Relaxed surfaces of CdMg2Te3 (Imm2)

Miller indices refer to the conventional cell with roughly a = 4.6 Å, b = 13.7 Å, c = 6.5 Å. A slab's termination, or an adsorbate's site, needn't be the most stable one. Unless it was free, the lattice is the bulk crystal's, which may come from another functional.

A (130) slab (10 Cd, 20 Mg and 30 Te atoms), relaxed in r2SCAN+rVV10:
60
Lattice="6.45 0 0 0 19.4149 0 0 0 30.5679" pbc="T T F"
Cd 6.418 6.506 8.573
Te 4.56 4.641 8.729
Te 1.766 1.766 8.772
Te 1.855 8.335 8.767
Te 4.764 11.116 8.768
Te 1.668 14.684 8.773
Te 4.732 17.724 8.849
Mg 6.435 0.092 9.847
Mg 6.441 12.903 9.839
Cd 0.095 3.384 10.338
Cd 3.206 12.895 10.258
Mg 3.226 0.036 10.351
Mg 3.211 6.48 10.374
Mg 6.407 9.61 10.4
Mg 6.442 16.195 10.355
Te 4.897 1.617 12.015
Te 1.512 11.333 12.047
Te 4.916 14.465 12.041
Te 1.56 17.885 12.026
Te 1.637 4.959 12.114
Te 4.851 8.003 12.065
Mg 3.215 16.161 13.505
Mg 3.236 3.252 13.594
Cd 3.247 9.674 13.646
Mg 6.444 6.481 13.73
Cd 6.436 0.036 13.794
Mg 6.44 12.901 13.76
Te 1.629 14.601 15.212
Te 4.757 17.72 15.237
Te 1.666 1.701 15.304
Te 4.891 4.766 15.264
Te 1.532 8.162 15.331
Te 4.854 11.282 15.356
Cd 3.211 6.432 16.774
Mg 3.215 12.982 16.808
Mg 3.219 19.401 16.838
Cd 0.022 16.209 16.922
Mg 0.01 3.216 16.974
Mg 6.44 9.722 17.063
Te 4.862 1.508 18.454
Te 4.785 7.998 18.542
Te 1.691 11.417 18.527
Te 4.737 14.549 18.521
Te 1.626 17.88 18.503
Te 1.672 4.851 18.553
Cd 3.32 3.084 20.23
Mg 0.001 6.432 20.216
Mg 3.217 9.687 20.212
Mg 3.182 16.272 20.167
Mg 6.436 19.403 20.194
Cd 6.431 12.987 20.31
Mg 3.21 6.375 20.721
Mg 3.216 12.98 20.729
Te 1.507 8.159 21.719
Te 1.335 1.827 21.839
Te 4.991 4.702 21.796
Te 4.893 11.199 21.795
Te 1.539 14.766 21.8
Te 5.08 17.548 21.801
Cd 3.192 19.377 21.995
